Relaxed structures from a DFT study of interstitial Cr in Si (Fd-3m)

They can include metastable forms and reference structures, such as a clean host or a free molecule. Learned potentials proposed many of the starting structures, and made any amorphous part.

A periodic cell (CrSi216, net moment 4 μB), relaxed in HSE06:
217
Lattice="16.3327 0 0 0 0 16.3327 0 -16.3327 0" pbc="T T T"
Si 6.123 -15.652 0.68
Si 0.687 -15.644 0.688
Si 11.506 -15.575 0.743
Si 3.406 -12.929 0.682
Si 8.832 -12.915 0.673
Si 14.3 -12.925 0.688
Si 0.682 -10.205 0.682
Si 6.122 -10.204 0.68
Si 11.569 -10.207 0.68
Si 3.407 -7.488 0.68
Si 8.846 -7.486 0.681
Si 14.291 -7.487 0.68
Si 0.696 -4.779 0.673
Si 6.125 -4.764 0.681
Si 11.564 -4.764 0.686
Si 14.368 -2.104 0.743
Si 3.404 -2.042 0.68
Si 8.846 -2.047 0.686
Si 4.765 -14.291 2.042
Si 15.657 -14.287 2.044
Si 2.042 -11.569 2.041
Si 7.478 -11.562 2.044
Si 12.931 -11.566 2.041
Si 4.764 -8.847 2.043
Si 10.208 -8.846 2.042
Si 15.653 -8.846 2.042
Si 2.049 -6.133 2.044
Si 7.485 -6.125 2.042
Si 12.929 -6.129 2.04
Si 4.765 -3.403 2.042
Si 10.207 -3.403 2.042
Si 2.045 -0.68 2.041
Si 7.481 -0.682 2.04
Si 10.159 -14.24 2.091
Si 15.703 -3.452 2.091
Si 12.924 -0.686 2.05
Si 3.405 -15.652 3.405
Si 8.83 -15.66 3.419
Si 14.295 -15.649 3.4
Si 0.683 -12.928 3.405
Si 6.123 -12.93 3.403
Si 11.577 -12.915 3.418
Si 3.403 -10.208 3.403
Si 8.847 -10.206 3.403
Si 14.292 -10.206 3.405
Si 0.681 -7.488 3.403
Si 6.125 -7.486 3.403
Si 11.568 -7.486 3.403
Si 3.405 -4.764 3.403
Si 8.845 -4.765 3.404
Si 14.283 -4.78 3.419
Si 0.696 -2.034 3.418
Si 6.125 -2.042 3.403
Si 11.564 -2.047 3.403
Si 2.042 -14.291 4.765
Si 7.477 -14.288 4.773
Si 12.931 -14.293 4.767
Si 4.763 -11.569 4.765
Si 10.205 -11.562 4.772
Si 15.653 -11.568 4.765
Si 2.042 -8.848 4.765
Si 7.485 -8.846 4.764
Si 12.93 -8.846 4.764
Si 4.765 -6.125 4.764
Si 10.208 -6.125 4.764
Si 15.655 -6.134 4.773
Si 2.049 -3.405 4.772
Si 7.485 -3.403 4.764
Si 12.929 -3.401 4.768
Si 4.765 -0.681 4.765
Si 10.21 -0.682 4.768
Si 15.651 -0.68 4.767
Si 0.681 -15.652 6.125
Si 6.121 -15.653 6.129
Si 11.569 -15.652 6.126
Si 3.403 -12.93 6.125
Si 8.846 -12.93 6.127
Si 14.292 -12.93 6.124
Si 0.68 -10.208 6.125
Si 6.125 -10.208 6.125
Si 11.57 -10.204 6.127
Si 3.403 -7.486 6.125
Si 8.847 -7.486 6.125
Si 14.29 -7.49 6.129
Si 0.681 -4.765 6.127
Si 6.125 -4.764 6.125
Si 11.568 -4.764 6.125
Si 3.407 -2.041 6.127
Si 8.846 -2.042 6.125
Si 14.291 -2.041 6.126
Si 4.763 -14.291 7.487
Si 10.207 -14.291 7.485
Si 15.653 -14.291 7.485
Si 2.042 -11.569 7.485
Si 7.485 -11.569 7.487
Si 12.93 -11.569 7.484
Si 4.764 -8.847 7.486
Si 10.207 -8.847 7.485
Si 15.653 -8.848 7.487
Si 2.042 -6.126 7.487
Si 7.485 -6.125 7.485
Si 12.93 -6.126 7.484
Si 4.764 -3.404 7.485
Si 10.208 -3.403 7.485
Si 15.653 -3.403 7.485
Si 2.042 -0.681 7.484
Si 7.485 -0.681 7.484
Si 12.93 -0.681 7.485
Si 3.404 -15.653 8.845
Si 8.845 -15.652 8.844
Si 14.291 -15.652 8.845
Si 0.681 -12.93 8.845
Si 6.125 -12.93 8.847
Si 11.568 -12.929 8.844
Si 3.403 -10.208 8.847
Si 8.847 -10.208 8.847
Si 14.29 -10.207 8.845
Si 0.68 -7.486 8.847
Si 6.125 -7.486 8.847
Si 11.57 -7.488 8.843
Si 3.403 -4.764 8.847
Si 8.847 -4.764 8.845
Si 14.292 -4.766 8.844
Si 0.682 -2.043 8.844
Si 6.122 -2.041 8.843
Si 11.569 -2.042 8.846
Si 2.047 -14.289 10.203
Si 7.485 -14.291 10.207
Si 12.928 -14.29 10.204
Si 4.765 -11.569 10.208
Si 10.209 -11.569 10.208
Si 15.655 -11.564 10.203
Si 2.042 -8.846 10.208
Si 7.485 -8.848 10.207
Si 12.93 -8.845 10.208
Si 4.763 -6.126 10.207
Si 10.206 -6.133 10.201
Si 15.653 -6.126 10.207
Si 2.042 -3.402 10.208
Si 7.478 -3.405 10.201
Si 12.931 -3.402 10.205
Si 4.766 -0.681 10.208
Si 10.208 -0.68 10.205
Si 15.654 -0.682 10.203
Si 0.693 -15.661 11.556
Si 6.125 -15.651 11.569
Si 11.561 -15.644 11.563
Si 3.404 -12.93 11.569
Si 8.845 -12.928 11.567
Si 14.282 -12.918 11.556
Si 0.681 -10.206 11.569
Si 6.125 -10.208 11.569
Si 11.568 -10.205 11.567
Si 3.403 -7.486 11.569
Si 8.846 -7.488 11.568
Si 14.292 -7.486 11.569
Si 0.683 -4.766 11.567
Si 6.123 -4.765 11.568
Si 11.577 -4.779 11.554
Si 3.406 -2.043 11.567
Si 8.832 -2.034 11.554
Si 14.3 -2.049 11.563
Si 4.765 -14.291 12.93
Si 10.206 -14.287 12.925
Si 15.695 -14.249 12.888
Si 2.047 -11.564 12.927
Si 7.485 -11.568 12.93
Si 12.928 -11.565 12.928
Si 4.763 -8.848 12.929
Si 10.207 -8.846 12.929
Si 15.653 -8.846 12.93
Si 2.042 -6.126 12.93
Si 7.477 -6.134 12.927
Si 12.931 -6.128 12.932
Si 10.159 -3.452 12.88
Si 4.765 -3.403 12.929
Si 15.657 -3.405 12.925
Si 2.046 -0.682 12.928
Si 7.483 -0.68 12.931
Si 12.923 -0.688 12.891
Si 14.349 -15.595 14.233
Si 11.507 -2.104 14.214
Si 3.404 -15.652 14.291
Si 8.85 -15.649 14.288
Si 0.693 -12.918 14.3
Si 6.125 -12.93 14.29
Si 11.561 -12.925 14.283
Si 3.404 -10.207 14.292
Si 8.845 -10.206 14.29
Si 14.291 -10.207 14.291
Si 0.681 -7.486 14.29
Si 6.121 -7.49 14.292
Si 11.569 -7.487 14.291
Si 3.405 -4.766 14.29
Si 8.83 -4.78 14.299
Si 14.295 -4.761 14.288
Si 0.687 -2.049 14.282
Si 6.123 -2.041 14.291
Si 2.046 -14.29 15.654
Si 7.483 -14.293 15.651
Si 12.923 -14.253 15.66
Si 4.766 -11.569 15.652
Si 10.208 -11.566 15.651
Si 15.654 -11.565 15.654
Si 2.042 -8.845 15.652
Si 7.485 -8.846 15.652
Si 12.93 -8.846 15.653
Si 4.765 -6.126 15.652
Si 10.21 -6.129 15.653
Si 15.651 -6.128 15.651
Si 2.045 -3.402 15.651
Si 7.481 -3.401 15.653
Si 12.924 -3.412 15.658
Si 4.765 -0.681 15.653
Si 10.199 -0.686 15.658
Cr 12.932 -0.679 15.651
Si 15.691 -0.688 15.66

A periodic cell (CrSi216, charge +1, net moment 5 μB), relaxed in HSE06:
217
Lattice="16.3327 0 0 0 0 16.3327 0 -16.3327 0" pbc="T T T"
Si 6.194 -15.583 0.612
Si 3.333 -2.111 0.612
Si 11.572 -15.652 0.68
Si 0.674 -15.644 0.672
Si 3.394 -12.923 0.672
Si 8.865 -12.912 0.688
Si 14.289 -12.928 0.679
Si 0.678 -10.206 0.679
Si 6.125 -10.205 0.68
Si 11.573 -10.204 0.681
Si 3.402 -7.489 0.68
Si 8.849 -7.488 0.679
Si 14.287 -7.49 0.681
Si 0.663 -4.782 0.688
Si 6.133 -4.771 0.672
Si 11.571 -4.766 0.679
Si 8.854 -2.05 0.672
Si 14.288 -2.042 0.68
Si 4.764 -14.262 2.042
Si 10.214 -14.29 2.041
Si 15.646 -14.291 2.042
Si 2.041 -11.563 2.042
Si 7.487 -11.563 2.041
Si 12.93 -11.568 2.042
Si 4.764 -8.847 2.042
Si 10.209 -8.847 2.042
Si 15.651 -8.847 2.042
Si 2.041 -6.131 2.041
Si 7.487 -6.131 2.042
Si 12.93 -6.126 2.042
Si 4.764 -3.432 2.042
Si 10.214 -3.404 2.042
Si 15.646 -3.404 2.041
Si 2.012 -0.681 2.042
Cr 4.764 -0.681 2.042
Si 7.515 -0.681 2.042
Si 12.93 -0.681 2.042
Si 14.288 -15.652 3.403
Si 8.854 -15.644 3.411
Si 0.663 -12.913 3.395
Si 6.133 -12.923 3.411
Si 11.571 -12.928 3.404
Si 3.402 -10.205 3.403
Si 8.849 -10.206 3.404
Si 14.287 -10.204 3.402
Si 0.678 -7.488 3.404
Si 6.125 -7.489 3.403
Si 11.573 -7.49 3.402
Si 3.394 -4.771 3.411
Si 8.865 -4.782 3.395
Si 14.289 -4.766 3.404
Si 0.674 -2.05 3.411
Si 11.572 -2.042 3.403
Si 3.334 -15.583 3.472
Si 6.194 -2.111 3.472
Si 7.49 -14.287 4.768
Si 12.93 -14.29 4.765
Si 1.987 -14.237 4.818
Si 4.763 -11.563 4.765
Si 10.209 -11.568 4.764
Si 15.643 -11.56 4.768
Si 2.04 -8.847 4.765
Si 7.487 -8.848 4.765
Si 12.93 -8.847 4.766
Si 4.764 -6.131 4.765
Si 10.217 -6.134 4.768
Si 15.651 -6.126 4.764
Si 7.54 -3.457 4.818
Si 2.037 -3.407 4.768
Si 12.93 -3.404 4.765
Si 4.764 -0.681 4.793
Si 10.214 -0.681 4.765
Si 15.646 -0.68 4.765
Si 0.663 -15.66 6.143
Si 11.571 -15.651 6.127
Si 6.133 -15.644 6.132
Si 3.41 -12.913 6.143
Si 8.851 -12.926 6.129
Si 14.288 -12.929 6.126
Si 0.679 -10.205 6.126
Si 6.126 -10.206 6.127
Si 11.569 -10.208 6.126
Si 3.401 -7.488 6.127
Si 8.848 -7.489 6.126
Si 14.29 -7.487 6.126
Si 0.677 -4.768 6.129
Si 6.117 -4.782 6.143
Si 11.572 -4.766 6.126
Si 3.394 -2.05 6.132
Si 8.865 -2.034 6.143
Si 14.289 -2.043 6.127
Si 4.763 -14.29 7.492
Si 10.209 -14.291 7.487
Si 15.643 -14.287 7.495
Si 2.037 -11.56 7.495
Si 7.486 -11.568 7.487
Si 12.929 -11.568 7.487
Si 4.764 -8.847 7.487
Si 10.209 -8.848 7.487
Si 15.651 -8.846 7.487
Si 2.041 -6.126 7.487
Si 7.49 -6.134 7.495
Si 12.931 -6.126 7.487
Si 4.764 -3.404 7.492
Si 10.217 -3.407 7.495
Si 15.651 -3.403 7.487
Si 2.041 -0.68 7.492
Si 7.487 -0.681 7.492
Si 12.93 -0.681 7.487
Si 8.849 -15.651 8.849
Si 0.679 -12.929 8.85
Si 6.126 -12.928 8.849
Si 11.569 -12.929 8.847
Si 8.848 -10.208 8.847
Si 14.291 -10.208 8.847
Si 0.679 -7.487 8.848
Si 11.569 -7.486 8.847
Si 3.401 -4.766 8.849
Si 8.848 -4.766 8.85
Si 14.291 -4.765 8.847
Si 0.678 -2.043 8.849
Si 3.402 -15.652 8.85
Si 14.287 -15.653 8.851
Si 3.403 -10.204 8.851
Si 6.124 -7.49 8.851
Si 6.125 -2.042 8.85
Si 11.573 -2.041 8.851
Si 2.04 -14.29 10.208
Si 7.487 -14.29 10.208
Si 12.93 -14.289 10.208
Si 4.764 -11.568 10.208
Si 10.209 -11.568 10.207
Si 15.651 -11.568 10.209
Si 2.04 -8.847 10.208
Si 7.488 -8.847 10.208
Si 12.93 -8.847 10.208
Si 4.764 -6.126 10.208
Si 10.209 -6.126 10.209
Si 15.651 -6.126 10.207
Si 2.04 -3.404 10.208
Si 7.487 -3.404 10.208
Si 12.93 -3.405 10.208
Si 4.764 -0.681 10.208
Si 10.209 -0.681 10.208
Si 15.651 -0.681 10.208
Si 0.678 -15.651 11.567
Si 6.125 -15.652 11.566
Si 11.573 -15.653 11.565
Si 3.401 -12.928 11.567
Si 8.848 -12.929 11.566
Si 14.291 -12.929 11.569
Si 0.679 -10.208 11.569
Si 6.124 -10.204 11.565
Si 11.569 -10.208 11.569
Si 3.403 -7.49 11.565
Si 8.848 -7.486 11.569
Si 14.291 -7.486 11.569
Si 0.679 -4.766 11.566
Si 6.126 -4.766 11.567
Si 11.569 -4.765 11.569
Si 3.402 -2.042 11.566
Si 8.849 -2.043 11.567
Si 14.287 -2.041 11.565
Si 4.764 -14.29 12.924
Si 10.217 -14.287 12.921
Si 15.651 -14.291 12.929
Si 2.041 -11.568 12.929
Si 7.49 -11.56 12.921
Si 12.931 -11.568 12.929
Si 4.764 -8.847 12.929
Si 10.209 -8.846 12.929
Si 15.651 -8.848 12.929
Si 2.037 -6.134 12.921
Si 7.486 -6.126 12.929
Si 12.929 -6.126 12.929
Si 4.763 -3.404 12.924
Si 10.209 -3.403 12.929
Si 15.643 -3.407 12.921
Si 2.041 -0.681 12.924
Si 7.487 -0.68 12.924
Si 12.93 -0.681 12.929
Si 8.865 -15.66 14.273
Si 14.289 -15.651 14.289
Si 3.394 -15.644 14.284
Si 0.677 -12.926 14.287
Si 6.117 -12.912 14.273
Si 11.572 -12.929 14.29
Si 3.401 -10.206 14.289
Si 8.848 -10.205 14.29
Si 14.291 -10.208 14.29
Si 0.679 -7.489 14.29
Si 6.126 -7.488 14.289
Si 11.569 -7.486 14.29
Si 3.41 -4.782 14.273
Si 8.851 -4.768 14.287
Si 14.288 -4.766 14.29
Si 6.133 -2.05 14.284
Si 0.663 -2.034 14.273
Si 11.571 -2.043 14.289
Si 2.037 -14.287 15.648
Si 7.54 -14.237 15.598
Si 10.217 -11.56 15.648
Si 15.643 -6.134 15.648
Si 1.987 -3.457 15.598
Si 7.49 -3.407 15.648
Si 4.764 -0.681 15.623
Si 12.93 -14.29 15.651
Si 4.764 -11.563 15.651
Si 15.651 -11.568 15.652
Si 2.04 -8.848 15.651
Si 7.487 -8.847 15.651
Si 12.93 -8.847 15.65
Si 4.763 -6.131 15.651
Si 10.209 -6.126 15.652
Si 12.929 -3.404 15.651
Si 10.214 -0.68 15.651
Si 15.646 -0.681 15.651

A periodic cell (CrSi216, net moment 4 μB), relaxed in HSE06:
217
Lattice="16.3327 0 0 0 0 16.3327 0 -16.3327 0" pbc="T T T"
Si 6.202 -15.59 0.618
Si 3.341 -2.119 0.618
Si 11.57 -15.653 0.68
Si 0.68 -15.647 0.675
Si 3.398 -12.93 0.675
Si 8.862 -12.915 0.688
Si 14.291 -12.93 0.679
Si 0.68 -10.208 0.679
Si 6.125 -10.207 0.68
Si 11.573 -10.206 0.681
Si 3.403 -7.487 0.68
Si 8.849 -7.489 0.679
Si 14.289 -7.49 0.681
Si 0.666 -4.779 0.688
Si 6.133 -4.77 0.672
Si 11.572 -4.765 0.679
Si 8.853 -2.05 0.672
Si 14.29 -2.042 0.68
Si 4.758 -14.283 2.035
Si 10.211 -14.292 2.042
Si 15.648 -14.293 2.04
Si 2.043 -11.565 2.04
Si 7.484 -11.566 2.042
Si 12.932 -11.569 2.041
Si 4.763 -8.848 2.041
Si 10.208 -8.849 2.041
Si 15.651 -8.849 2.041
Si 2.042 -6.128 2.042
Si 7.488 -6.129 2.04
Si 12.932 -6.125 2.041
Si 4.756 -3.442 2.034
Si 10.212 -3.405 2.04
Si 15.649 -3.401 2.042
Si 2.033 -0.675 2.035
Cr 4.765 -0.682 2.043
Si 7.525 -0.673 2.034
Si 12.931 -0.68 2.041
Si 14.29 -15.653 3.403
Si 8.853 -15.645 3.411
Si 0.664 -12.914 3.394
Si 6.128 -12.933 3.406
Si 11.571 -12.928 3.403
Si 3.403 -10.207 3.403
Si 8.847 -10.209 3.403
Si 14.287 -10.204 3.402
Si 0.679 -7.488 3.403
Si 6.125 -7.488 3.402
Si 11.571 -7.488 3.401
Si 3.395 -4.77 3.411
Si 8.859 -4.776 3.394
Si 14.291 -4.764 3.403
Si 0.684 -2.045 3.406
Si 11.571 -2.042 3.402
Si 3.341 -15.59 3.48
Si 6.182 -2.099 3.46
Si 7.491 -14.289 4.768
Si 12.931 -14.291 4.764
Si 1.993 -14.242 4.814
Si 4.765 -11.566 4.762
Si 10.209 -11.568 4.764
Si 15.643 -11.56 4.766
Si 2.041 -8.848 4.764
Si 7.486 -8.848 4.764
Si 12.929 -8.846 4.764
Si 4.762 -6.129 4.765
Si 10.213 -6.13 4.766
Si 15.651 -6.126 4.764
Si 2.039 -3.408 4.768
Si 7.528 -3.445 4.806
Si 12.931 -3.403 4.764
Si 4.756 -0.673 4.803
Si 10.212 -0.679 4.765
Si 15.649 -0.682 4.762
Si 0.666 -15.66 6.14
Si 11.572 -15.651 6.126
Si 6.133 -15.645 6.131
Si 3.411 -12.915 6.14
Si 8.849 -12.928 6.126
Si 14.289 -12.93 6.125
Si 0.68 -10.206 6.125
Si 6.126 -10.208 6.125
Si 11.569 -10.208 6.124
Si 3.402 -7.489 6.126
Si 8.847 -7.488 6.125
Si 14.291 -7.486 6.124
Si 0.678 -4.766 6.126
Si 6.116 -4.776 6.137
Si 11.571 -4.764 6.125
Si 3.395 -2.05 6.131
Si 8.859 -2.033 6.137
Si 14.291 -2.043 6.125
Si 4.765 -14.292 7.489
Si 10.208 -14.292 7.486
Si 15.644 -14.289 7.493
Si 2.039 -11.561 7.493
Si 7.486 -11.568 7.486
Si 12.929 -11.568 7.486
Si 4.764 -8.849 7.486
Si 10.208 -8.848 7.486
Si 15.651 -8.846 7.486
Si 2.042 -6.125 7.486
Si 7.489 -6.13 7.491
Si 12.931 -6.125 7.486
Si 4.762 -3.405 7.49
Si 10.213 -3.406 7.491
Si 15.651 -3.403 7.486
Si 2.042 -0.682 7.489
Si 7.488 -0.679 7.49
Si 12.932 -0.681 7.486
Si 3.403 -15.653 8.848
Si 8.849 -15.651 8.849
Si 0.68 -12.93 8.848
Si 6.126 -12.928 8.849
Si 11.569 -12.93 8.847
Si 8.847 -10.208 8.847
Si 14.291 -10.208 8.847
Si 0.681 -7.486 8.847
Si 6.124 -7.488 8.848
Si 11.569 -7.486 8.846
Si 3.402 -4.766 8.849
Si 8.847 -4.764 8.848
Si 14.291 -4.764 8.847
Si 0.679 -2.043 8.849
Si 6.125 -2.042 8.848
Si 11.571 -2.041 8.848
Si 14.289 -15.653 8.85
Si 3.404 -10.206 8.85
Si 2.042 -14.291 10.209
Si 7.487 -14.291 10.209
Si 12.931 -14.29 10.208
Si 4.764 -11.568 10.209
Si 10.209 -11.568 10.207
Si 15.652 -11.569 10.209
Si 2.04 -8.848 10.208
Si 7.487 -8.846 10.206
Si 12.93 -8.847 10.208
Si 4.764 -6.125 10.209
Si 10.208 -6.125 10.209
Si 15.651 -6.126 10.207
Si 2.041 -3.404 10.209
Si 7.486 -3.403 10.208
Si 12.929 -3.404 10.206
Si 4.763 -0.68 10.209
Si 10.208 -0.681 10.209
Si 15.651 -0.681 10.209
Si 0.68 -15.652 11.569
Si 6.125 -15.653 11.567
Si 11.573 -15.653 11.566
Si 3.402 -12.93 11.569
Si 8.848 -12.93 11.567
Si 14.291 -12.93 11.569
Si 0.681 -10.208 11.569
Si 6.124 -10.204 11.564
Si 11.569 -10.208 11.569
Si 3.404 -7.49 11.566
Si 8.847 -7.486 11.568
Si 14.291 -7.486 11.569
Si 0.68 -4.765 11.567
Si 6.126 -4.764 11.569
Si 11.569 -4.764 11.568
Si 3.403 -2.042 11.567
Si 8.847 -2.043 11.569
Si 14.287 -2.041 11.565
Si 4.763 -14.293 12.925
Si 10.215 -14.289 12.922
Si 15.652 -14.291 12.929
Si 2.041 -11.569 12.929
Si 7.489 -11.56 12.921
Si 12.931 -11.569 12.929
Si 4.764 -8.849 12.929
Si 10.209 -8.846 12.929
Si 15.652 -8.848 12.929
Si 2.039 -6.132 12.922
Si 7.486 -6.126 12.929
Si 12.929 -6.126 12.929
Si 4.765 -3.401 12.927
Si 10.209 -3.403 12.929
Si 15.643 -3.406 12.921
Si 2.043 -0.68 12.925
Si 7.484 -0.682 12.927
Si 12.932 -0.681 12.929
Si 8.862 -15.66 14.276
Si 14.291 -15.652 14.29
Si 3.398 -15.647 14.29
Si 0.679 -12.929 14.289
Si 6.117 -12.914 14.274
Si 11.571 -12.93 14.29
Si 3.402 -10.208 14.29
Si 8.848 -10.206 14.29
Si 14.291 -10.208 14.291
Si 0.68 -7.488 14.29
Si 6.126 -7.488 14.289
Si 11.569 -7.486 14.291
Si 3.411 -4.779 14.276
Si 8.849 -4.766 14.288
Si 14.289 -4.765 14.29
Si 0.664 -2.034 14.274
Si 6.128 -2.045 14.294
Si 11.571 -2.043 14.289
Si 7.537 -14.242 15.603
Si 10.215 -11.561 15.649
Si 15.644 -6.132 15.649
Si 1.993 -3.453 15.603
Si 7.491 -3.408 15.65
Si 4.758 -0.675 15.643
Si 2.041 -14.291 15.651
Si 12.931 -14.291 15.652
Si 4.763 -11.565 15.654
Si 15.652 -11.569 15.651
Si 2.042 -8.848 15.652
Si 7.487 -8.848 15.651
Si 12.931 -8.848 15.651
Si 4.765 -6.128 15.652
Si 10.208 -6.125 15.652
Si 12.931 -3.404 15.651
Si 10.211 -0.682 15.652
Si 15.648 -0.68 15.654
